Relaxed structures from a DFT study of these cases:
- an O vacancy with added 2 H near the interface of amorphous SiO2 on amorphous InGaZnO4 (model 2)
- an O vacancy near the interface of amorphous SiO2 on amorphous InGaZnO4 (model 2)

They can include metastable forms and reference structures, such as a clean host or a free molecule. Learned potentials proposed many of the starting structures, and made any amorphous part.

A periodic cell (Ga20H2In20O149Si35Zn20, charge +2), relaxed in HSE06:
246
Lattice="11 0 0 0 11 0 0 0 26.7144" pbc="T T T"
In 0.008 8.984 0.029
O 3.494 9.053 0.036
O 6.965 1.408 0.12
In 8.354 5.723 0.071
Zn 9.024 1.102 0.188
O 7.217 3.899 0.548
Zn 10.711 3.479 0.606
O 6.657 6.861 0.714
Zn 5.868 0.093 0.867
O 6.787 9.416 0.907
O 9.753 10.489 0.961
Ga 2.551 10.478 1.072
Zn 2.722 7.54 1.181
O 9.78 7.767 1.283
Zn 2.358 2.514 1.72
O 9.533 2.34 1.776
O 3.968 6.228 1.761
O 1.521 9.106 1.82
O 4.249 10.944 1.78
O 1.003 4.014 2.035
O 9.057 5.284 2.07
O 1.649 0.795 2.153
In 8.512 9.148 2.198
Zn 10.735 6.5 2.329
Zn 10.579 0.664 2.399
In 7.904 3.381 2.556
In 5.75 6.601 2.603
O 3.49 3.262 3.042
O 1.495 6.764 3.002
In 2.849 5.196 3.206
O 6.633 1.946 3.365
O 7.479 7.578 3.441
Ga 4.587 10.187 3.446
O 8.968 10.692 3.512
Ga 1.718 8.517 3.631
O 6.769 5.01 3.659
In 0.071 3.492 3.792
Ga 8.509 5.925 3.801
O 3.603 8.668 3.779
O 6.366 10.11 3.835
Zn 4.835 2.306 4.015
Zn 1.931 0.715 4.229
O 0.163 1.527 4.248
Ga 7.431 0.573 4.317
O 9.16 3.971 4.371
O 10.071 6.66 4.415
O 3.883 0.532 4.494
O 4.451 6.154 4.503
O 0.989 9.889 4.658
O 1.543 4.533 5.106
Zn 6.918 8.6 5.131
Zn 10.11 10.968 5.134
Ga 5.778 5.048 5.34
Ga 3.77 7.596 5.543
O 8.606 1.21 5.622
O 4.615 3.542 5.627
O 1.865 7.668 5.623
In 0.306 6.252 6.036
Ga 2.795 3.468 6.08
O 5.058 8.888 6.074
O 6.703 6.664 6.155
O 8.335 9.471 6.154
O 6.128 0.903 6.332
O 2.361 1.667 6.268
In 8.989 3.115 6.34
O 7.077 4.158 6.454
Ga 1.164 9.365 6.503
In 4.314 10.954 6.503
O 10.993 10.822 6.927
O 9.615 5.213 7.022
Zn 7.807 0.273 7.245
O 4.014 6.575 7.215
Zn 6.127 2.625 7.289
Ga 7.833 5.747 7.297
Ga 0.863 1.371 7.357
O 10.819 2.869 7.359
O 2.739 9.797 7.354
O 10.953 8.199 7.503
Zn 5.646 7.633 7.559
Ga 9.163 8.79 7.594
O 2.818 3.883 7.87
O 8.039 2.165 8.143
O 1.122 5.981 8.237
Ga 2.968 5.66 8.365
O 8.435 7.295 8.386
Zn 10.874 4.449 8.457
O 4.477 0.495 8.652
Zn 3.331 2.237 8.837
O 8.416 10.054 8.809
O 1.596 1.319 9.048
O 7.102 5.356 9.025
O 5.383 3.005 9.068
O 5.546 8.595 9.161
In 3.701 9.568 9.201
Ga 0.666 7.624 9.281
Ga 8.621 2.596 9.802
O 2.566 7.753 9.776
Ga 5.67 4.627 9.874
Ga 8.66 6.129 9.879
O 9.448 4.306 10.035
O 3.882 5.345 10.033
Zn 9.85 10.565 10.028
O 0.351 9.348 10.076
O 10.002 1.479 10.296
In 7.172 9.023 10.314
In 5.378 1.275 10.417
O 10.48 6.643 10.42
Ga 0.752 2.022 10.493
O 3.588 2.32 10.927
O 1.231 3.789 10.86
O 7.37 2.116 11.12
O 3.547 10.42 11.128
O 7.917 7.178 11.239
Ga 3.064 4.159 11.309
Ga 3.339 7.214 11.406
O 6.169 10.586 11.422
Zn 10.827 4.948 11.477
O 6.038 4.821 11.645
O 8.803 9.745 11.609
In 1.553 10.077 11.557
O 1.172 1.101 11.996
O 5.024 7.764 12.04
O 2.463 5.816 12.296
In 9.681 7.919 12.447
In 7.753 0.441 12.489
O 2.449 8.443 12.61
Zn 6.789 3.417 12.678
In 6.615 6.464 12.804
In 4.404 9.612 12.889
O 3.829 3.675 12.969
In 2.737 1.87 13.084
H 10.49 10.657 13.219
Zn 1.07 7.134 13.335
O 0.186 9.942 13.28
O 6.303 1.781 13.513
O 10.366 4.026 13.569
O 7.922 4.792 13.605
O 9.243 0.64 13.842
O 8.064 7.608 13.918
H 0.167 3.679 14.007
O 2.551 10.909 13.972
In 3.378 5.202 14.208
O 5.467 10.549 14.349
O 5.251 6.262 14.472
Si 9.068 4.277 14.617
Si 1.203 10.299 14.595
O 1.939 3.064 14.722
Si 5.606 1.08 14.809
O 4.138 1.775 15.097
O 2.026 6.512 15.078
Si 9.569 0.04 15.307
O 8.448 2.98 15.346
O 8.939 9.556 15.324
Si 8.086 8.207 15.431
O 1.425 8.952 15.426
O 0.191 0.181 15.466
O 3.947 8.252 15.553
Si 5.245 7.296 15.748
O 9.678 5.172 15.821
Si 3.027 2.718 15.852
O 6.517 8.252 15.852
Si 2.43 7.824 15.971
O 6.493 1.381 16.123
O 3.808 4.164 16.161
Si 7.947 1.98 16.522
O 8.982 0.77 16.592
O 8.793 7.395 16.611
O 5.006 6.348 17.035
O 2.474 2.09 17.181
Si 9.288 5.986 17.182
Si 4.613 4.841 17.446
O 2.364 7.665 17.554
O 5.9 3.966 17.75
O 8.018 2.634 17.979
O 8.11 5.266 18.007
O 10.499 6.226 18.206
O 0.453 0.887 18.358
Si 7.322 3.968 18.533
Si 1.745 1.856 18.596
O 3.639 4.786 18.696
O 1.27 3.254 19.234
Si 2.49 7.967 19.151
O 9.815 9.8 19.293
O 2.918 9.491 19.416
O 2.844 1.119 19.529
Si 10.722 0.127 19.591
Si 10.802 6.581 19.771
O 1.088 7.547 19.801
O 3.597 7.062 19.877
O 7.196 3.918 20.121
Si 3.724 5.489 20.167
O 9.78 1.174 20.397
Si 2.539 10.755 20.358
O 0.033 5.17 20.542
O 9.65 7.463 20.487
Si 9.253 9.023 20.642
O 0.948 10.704 20.576
Si 1.17 4.017 20.663
O 5.139 5.313 20.857
O 2.549 4.797 21.012
O 7.668 9.079 20.987
Si 6.381 4.466 21.413
O 0.948 2.865 21.774
O 3.26 10.799 21.777
Si 9.329 0.61 21.854
O 9.809 10.014 21.854
O 7.717 0.542 21.989
O 5.791 3.217 22.245
O 7.299 5.435 22.276
O 5.602 9.869 22.282
Si 7.191 10.007 22.254
Si 4.356 10.64 22.937
O 10.012 1.531 22.98
Si 0.445 2.264 23.184
O 9.586 4.958 23.424
O 8.776 7.366 23.371
O 4.893 1.058 23.486
Si 8.225 5.845 23.529
Si 5.284 2.607 23.631
O 7.796 9.685 23.728
O 1.371 1.211 24.021
O 3.923 3.332 24.188
O 0.469 3.475 24.235
O 3.754 9.808 24.177
O 0.912 5.988 24.292
Si 8.834 8.622 24.386
Si 10.752 4.877 24.51
O 6.443 2.837 24.749
O 3.231 7.276 24.774
O 10.271 9.124 24.837
O 7.513 5.604 24.927
Si 3.967 8.64 25.266
Si 2.054 6.337 25.377
O 5.563 8.372 25.411
Si 1.192 1.248 25.645
Si 3.445 3.492 25.716
O 8.134 8.132 25.797
O 2.742 4.928 25.925
O 10.207 4.887 26.059
O 10.776 1.81 26.185
O 2.366 2.333 26.263
O 1.507 10.79 26.261
Si 6.348 2.874 26.366
Si 6.698 8.208 26.521
O 1.331 7.128 26.588
O 4.742 3.138 26.671

A periodic cell (Ga20H2In20O149Si35Zn20, charge +1, net moment 1 μB), relaxed in HSE06:
246
Lattice="11 0 0 0 11 0 0 0 26.7144" pbc="T T T"
In 10.994 8.987 0.043
O 3.478 9.051 0.034
O 6.952 1.412 0.104
In 8.349 5.735 0.09
Zn 9.013 1.1 0.189
O 7.205 3.905 0.546
Zn 10.692 3.48 0.615
O 6.645 6.871 0.714
Zn 5.867 0.112 0.893
O 6.778 9.43 0.904
O 9.741 10.49 0.964
Ga 2.536 10.482 1.073
Zn 2.702 7.536 1.19
O 9.754 7.764 1.28
Zn 2.336 2.515 1.732
O 9.504 2.334 1.754
O 3.962 6.227 1.75
O 1.5 9.11 1.812
O 4.236 10.946 1.774
O 0.984 4.007 2.035
O 1.636 0.795 2.147
O 9.049 5.279 2.068
In 8.493 9.155 2.216
Zn 10.715 6.508 2.344
Zn 10.553 0.673 2.413
In 7.891 3.373 2.563
In 5.737 6.605 2.609
O 3.502 3.275 3.009
O 1.493 6.77 2.972
In 2.846 5.201 3.209
O 6.617 1.934 3.357
O 7.473 7.573 3.44
Ga 4.577 10.184 3.441
O 8.942 10.704 3.519
Ga 1.707 8.517 3.632
O 6.756 5.005 3.653
In 0.072 3.511 3.817
Ga 8.498 5.915 3.807
O 3.594 8.665 3.758
O 6.358 10.102 3.818
Zn 4.82 2.309 4.005
Zn 1.917 0.722 4.241
O 0.146 1.533 4.228
Ga 7.388 0.579 4.367
O 9.144 3.973 4.364
O 10.07 6.653 4.403
O 3.875 0.533 4.485
O 4.447 6.158 4.495
O 0.972 9.896 4.645
O 1.55 4.547 5.092
Zn 6.914 8.598 5.131
Zn 10.096 10.968 5.131
Ga 5.77 5.045 5.34
Ga 3.763 7.598 5.54
O 8.617 1.22 5.626
O 4.606 3.541 5.614
O 1.859 7.675 5.594
In 0.296 6.265 6.046
Ga 2.79 3.478 6.083
O 6.699 6.66 6.146
O 5.058 8.885 6.059
O 8.334 9.472 6.147
O 2.34 1.679 6.238
O 6.154 0.892 6.274
In 8.985 3.123 6.346
O 7.067 4.153 6.452
Ga 1.155 9.372 6.494
In 4.326 10.95 6.49
O 10.989 10.829 6.922
O 9.604 5.213 7.016
O 4.007 6.577 7.203
Zn 7.826 0.28 7.257
Zn 6.129 2.609 7.287
O 10.825 2.878 7.342
Ga 7.824 5.746 7.299
O 2.738 9.793 7.328
Ga 0.862 1.376 7.354
O 10.949 8.196 7.484
Zn 5.641 7.63 7.557
Ga 9.16 8.79 7.591
O 2.821 3.895 7.869
O 8.036 2.164 8.144
O 1.116 5.982 8.224
Ga 2.967 5.676 8.376
O 8.431 7.297 8.385
Zn 10.872 4.447 8.455
O 4.488 0.496 8.616
Zn 3.344 2.247 8.832
O 8.425 10.056 8.808
O 1.607 1.326 9.037
O 7.099 5.359 9.024
O 5.387 2.997 9.062
O 5.551 8.6 9.153
In 3.696 9.564 9.181
Ga 0.67 7.623 9.277
Ga 8.621 2.59 9.808
O 2.575 7.724 9.758
Ga 5.674 4.617 9.874
Ga 8.659 6.127 9.878
O 9.447 4.305 10.029
O 3.892 5.345 10.037
Zn 9.866 10.56 10.028
O 0.37 9.346 10.065
O 10.013 1.477 10.281
In 7.182 9.013 10.315
In 5.368 1.249 10.419
O 10.48 6.645 10.412
Ga 0.763 2.02 10.49
O 3.582 2.326 10.921
O 1.234 3.79 10.861
O 7.38 2.101 11.132
O 3.562 10.44 11.104
Ga 3.068 4.16 11.311
O 7.933 7.17 11.25
Ga 3.355 7.211 11.399
Zn 10.832 4.952 11.453
O 6.177 10.557 11.46
O 6.064 4.813 11.642
O 8.829 9.742 11.613
In 1.57 10.079 11.555
O 1.173 1.098 11.996
O 5.043 7.747 12.037
O 2.47 5.817 12.302
In 9.698 7.913 12.448
In 7.779 0.437 12.493
O 2.47 8.45 12.597
Zn 6.78 3.4 12.68
In 6.628 6.454 12.809
In 4.476 9.633 12.839
O 3.857 3.677 12.969
In 2.762 1.861 13.068
H 10.513 10.657 13.229
Zn 1.087 7.143 13.321
O 0.206 9.943 13.295
O 6.335 1.767 13.548
O 10.36 4.001 13.591
O 7.913 4.776 13.637
O 9.253 0.638 13.87
O 8.08 7.599 13.934
H 0.165 3.659 14.022
O 2.562 10.927 13.996
In 3.39 5.206 14.201
O 5.473 10.534 14.383
O 5.261 6.267 14.486
Si 9.068 4.26 14.634
Si 1.221 10.305 14.607
O 1.963 3.067 14.719
Si 5.623 1.064 14.832
O 4.166 1.776 15.126
O 2.04 6.514 15.083
Si 9.584 0.031 15.327
O 8.454 2.973 15.387
Si 8.1 8.198 15.442
O 1.444 8.957 15.442
O 8.958 9.546 15.351
O 0.203 0.174 15.491
O 3.962 8.247 15.602
Si 3.046 2.72 15.848
O 9.687 5.16 15.836
Si 5.261 7.294 15.764
O 6.534 8.248 15.873
Si 2.44 7.821 15.979
O 6.505 1.357 16.157
O 3.825 4.166 16.168
Si 7.957 1.961 16.547
O 8.999 0.757 16.619
O 8.8 7.385 16.63
O 5.044 6.338 17.054
O 2.477 2.104 17.182
Si 9.293 5.973 17.19
Si 4.624 4.837 17.452
O 2.353 7.65 17.566
O 5.897 3.95 17.788
O 8.02 2.613 18.009
O 8.117 5.249 18.018
O 10.501 6.215 18.221
O 0.458 0.892 18.358
Si 1.749 1.862 18.591
Si 7.329 3.954 18.55
O 3.634 4.796 18.694
O 1.27 3.257 19.237
Si 2.486 7.965 19.154
O 9.819 9.8 19.294
O 2.913 9.491 19.415
O 2.845 1.122 19.528
Si 10.725 0.13 19.587
Si 10.803 6.58 19.78
O 1.085 7.551 19.816
O 3.592 7.067 19.892
O 7.215 3.918 20.141
Si 3.726 5.491 20.165
O 9.779 1.175 20.391
Si 2.538 10.758 20.355
O 9.649 7.464 20.494
O 0.04 5.173 20.557
Si 9.254 9.025 20.642
O 0.947 10.707 20.577
Si 1.176 4.017 20.667
O 5.147 5.314 20.844
O 2.558 4.793 21.015
O 7.668 9.083 20.984
Si 6.381 4.468 21.418
Si 9.327 0.615 21.848
O 0.951 2.861 21.773
O 3.261 10.801 21.773
O 9.808 10.019 21.853
O 7.714 0.547 21.978
O 5.778 3.221 22.242
O 7.282 5.441 22.293
O 5.601 9.872 22.279
Si 7.19 10.013 22.25
Si 4.353 10.642 22.937
O 10.005 1.539 22.973
Si 0.44 2.267 23.184
O 9.577 4.967 23.423
O 8.764 7.375 23.372
O 4.892 1.06 23.483
Si 8.217 5.853 23.54
Si 5.274 2.612 23.631
O 7.797 9.698 23.723
O 1.362 1.212 24.017
O 3.91 3.331 24.182
O 0.462 3.482 24.225
O 3.748 9.809 24.173
O 0.904 5.992 24.285
Si 8.827 8.63 24.39
Si 10.743 4.881 24.511
O 6.436 2.851 24.742
O 3.222 7.28 24.764
O 10.267 9.125 24.841
O 7.514 5.615 24.94
Si 3.957 8.642 25.269
Si 2.046 6.342 25.373
O 5.553 8.378 25.409
Si 1.182 1.25 25.644
Si 3.433 3.494 25.712
O 8.119 8.147 25.794
O 2.734 4.932 25.913
O 10.199 4.888 26.056
O 10.764 1.813 26.171
O 2.355 2.338 26.252
O 1.501 10.793 26.254
Si 6.34 2.881 26.362
Si 6.687 8.219 26.525
O 1.32 7.132 26.579
O 4.733 3.142 26.659

A periodic cell (Ga20In20O150Si35Zn20), relaxed in r2SCAN:
245
Lattice="11 0 0 0 11 0 0 0 26.7144" pbc="T T T"
O 4.578 3.252 0.019
Zn 8.747 1.312 0.115
O 1.18 7.071 0.097
O 3.546 9.006 0.139
O 6.735 1.452 0.253
In 10.754 9.163 0.334
Zn 10.729 3.43 0.568
O 7.082 3.965 0.576
O 6.598 6.927 0.742
O 6.557 9.559 0.758
Ga 2.587 10.393 0.934
O 9.395 10.677 0.923
Zn 5.681 0.247 1.321
Zn 2.744 7.602 1.333
O 3.805 0.601 1.464
O 9.345 2.494 1.607
Zn 0.11 6.105 1.598
Zn 2.719 2.235 1.652
O 3.908 6.146 1.677
O 0.935 4.317 1.849
O 1.279 9.406 1.782
O 9.122 5.609 1.882
O 9.703 8.2 2.061
Zn 10.249 0.839 2.334
In 8.095 9.635 2.311
O 1.077 1.442 2.54
In 5.646 6.706 2.605
In 8.031 3.712 2.714
O 1.344 6.888 2.955
O 3.466 8.85 3.056
O 3.252 3.272 3.155
Ga 8.91 6.929 3.221
O 6.262 10.64 3.238
In 2.822 5.318 3.253
O 7.276 7.931 3.399
O 6.648 2.307 3.497
O 6.716 5.163 3.493
O 8.918 0.088 3.622
In 0.515 3.3 3.646
Ga 1.616 8.64 3.562
Ga 4.606 10.046 3.816
Zn 4.79 2.446 3.981
O 9.599 3.863 4.135
Zn 1.813 0.79 4.306
O 3.772 0.6 4.406
O 4.42 6.294 4.437
Ga 7.326 0.914 4.494
O 0.919 10.002 4.626
O 9.505 6.782 4.961
O 1.712 4.693 5.095
O 0.358 1.867 5.191
Ga 5.937 5.116 5.194
Zn 10.072 0.1 5.293
Zn 6.911 8.499 5.328
O 4.994 9.086 5.396
O 1.961 7.795 5.468
O 4.756 3.704 5.605
Ga 3.846 7.619 5.675
O 8.617 1.336 5.859
In 0.457 6.342 6.045
O 6.166 0.953 6.086
In 9.526 3.163 6.103
O 6.648 6.67 6.052
O 8.319 9.563 6.082
Ga 2.974 3.737 6.195
O 7.483 4.229 6.154
Ga 8.397 5.95 6.382
In 4.206 0.365 6.527
O 2.665 1.907 6.515
Ga 1.206 9.483 6.485
O 9.999 5.101 6.903
O 0.112 10.911 7.008
Zn 6.455 2.852 7.123
O 4.114 6.702 7.211
O 2.891 9.795 7.155
Zn 7.773 0.239 7.336
Ga 0.958 1.523 7.343
O 10.972 8.29 7.345
Ga 9.137 8.748 7.518
O 10.709 2.789 7.827
O 2.762 4.202 7.934
O 8.449 7.086 7.928
Zn 5.95 6.854 8.042
O 1.104 6.142 8.199
O 7.609 1.831 8.518
Ga 2.959 6.015 8.462
O 4.582 0.504 8.563
O 5.345 3.187 8.66
Zn 0.054 4.521 8.658
O 8.4 9.9 8.771
Zn 3.382 2.532 8.868
O 5.623 8.587 8.853
O 1.781 1.41 9.055
O 6.833 5.444 9.093
In 3.783 9.58 9.093
Ga 0.626 7.778 9.213
Ga 8.548 6.099 9.614
O 2.56 7.787 9.576
Ga 8.683 2.618 9.803
In 5.803 1.477 9.944
O 4.117 5.806 9.893
O 9.399 4.362 10.02
Ga 5.459 4.521 10.022
O 10.228 6.977 10.097
O 0.352 9.46 10.073
Zn 9.734 10.517 10.058
O 9.977 1.413 10.23
Ga 0.716 1.929 10.431
In 6.953 8.973 10.372
O 4.06 2.998 10.71
O 1.046 3.759 10.794
O 3.452 10.416 10.96
O 7.867 7.121 11.057
O 7.447 2.257 11.193
Ga 3.66 7.103 11.204
O 6.087 10.765 11.158
Ga 2.767 3.888 11.602
O 8.637 9.74 11.569
In 1.557 10.038 11.647
Zn 10.55 4.654 11.831
O 5.871 4.773 11.836
O 5.307 7.953 11.828
O 1.023 1.073 12.019
In 9.66 7.925 12.095
O 2.917 5.659 12.244
O 2.7 8.223 12.38
In 7.523 0.411 12.502
Zn 6.937 3.447 12.724
In 6.712 6.452 12.709
In 4.347 9.72 12.729
O 10.758 6.289 12.754
Zn 1.439 6.971 13.194
O 0.284 9.073 13.218
O 2.691 3.317 13.354
O 6.203 1.922 13.569
O 10.389 3.453 13.578
O 8.139 4.76 13.559
O 8.967 0.693 13.848
In 0.996 2.061 13.813
O 8.18 7.601 13.75
O 2.452 10.501 13.759
O 5.694 10.52 14.079
In 3.522 5.016 14.197
O 5.288 6.224 14.351
Si 1.14 9.831 14.402
Si 9.231 4.077 14.568
Si 5.647 1.001 14.771
O 0.186 0.046 14.955
O 2.21 6.422 15.072
Si 9.545 10.952 15.124
O 4.168 1.438 15.277
Si 8.177 8.085 15.291
O 9.005 9.457 15.342
O 8.355 3.002 15.428
O 4.032 8.223 15.592
O 1.659 2.458 15.67
Si 5.309 7.225 15.653
O 6.606 8.149 15.73
O 1.429 8.85 15.651
O 9.918 4.966 15.773
Si 2.526 7.727 15.997
O 6.634 1.113 16.068
Si 3.171 2.376 16.111
O 3.921 3.933 16.108
O 8.827 7.164 16.433
O 9.229 0.751 16.491
Si 8.031 1.829 16.483
O 5.12 6.195 16.899
Si 9.398 5.806 17.062
Si 4.671 4.721 17.374
O 2.522 7.522 17.59
O 3.137 1.948 17.659
O 5.925 3.868 17.85
O 8.255 5.032 17.916
O 7.998 2.393 18
O 10.52 6.214 18.163
O 0.721 0.772 18.422
Si 7.407 3.796 18.508
O 3.625 4.827 18.58
Si 1.995 1.769 18.774
O 1.365 3.184 19.237
Si 2.564 7.923 19.151
O 9.84 9.776 19.318
O 2.973 9.462 19.424
Si 10.841 0.051 19.59
Si 10.842 6.566 19.714
O 1.127 7.538 19.766
O 2.87 1.089 19.966
O 3.648 7.043 19.95
O 7.339 3.807 20.125
Si 3.783 5.449 20.073
O 9.914 1.137 20.385
O 0.107 5.157 20.495
O 9.704 7.436 20.5
Si 2.557 10.601 20.507
Si 1.243 4.003 20.625
O 0.96 10.505 20.646
O 5.235 5.21 20.662
Si 9.298 8.995 20.678
O 2.642 4.751 20.974
O 7.714 9.038 21.086
Si 6.472 4.455 21.334
Si 9.396 0.609 21.836
O 0.987 2.889 21.772
O 9.839 10 21.902
O 3.236 10.45 21.94
O 7.778 0.537 21.991
O 7.343 5.556 22.114
O 5.862 3.332 22.329
Si 7.272 10.01 22.338
O 5.683 9.883 22.456
O 10.023 1.578 22.96
Si 4.386 10.636 23.034
Si 0.453 2.318 23.172
O 4.8 1.157 23.359
O 9.516 4.942 23.39
Si 8.188 5.888 23.443
O 8.83 7.391 23.442
Si 5.232 2.68 23.65
O 7.892 9.725 23.829
O 1.357 1.255 24.021
O 3.857 3.398 24.203
O 0.478 3.56 24.203
O 0.742 6.117 24.379
O 3.834 9.938 24.386
Si 10.665 4.908 24.5
Si 8.871 8.615 24.502
O 6.322 2.828 24.847
O 7.355 5.626 24.773
O 2.998 7.416 24.864
O 10.302 9.059 25.052
Si 3.953 8.642 25.325
O 5.51 8.206 25.359
Si 1.885 6.41 25.479
Si 1.102 1.3 25.637
Si 3.322 3.567 25.718
O 2.614 5 25.896
O 8.118 8.105 25.892
O 10.085 4.886 26.035
O 10.644 1.832 26.09
O 2.24 2.41 26.255
O 1.405 10.873 26.313
Si 6.181 2.909 26.47
Si 6.619 8.255 26.527
In 8.133 5.651 26.654
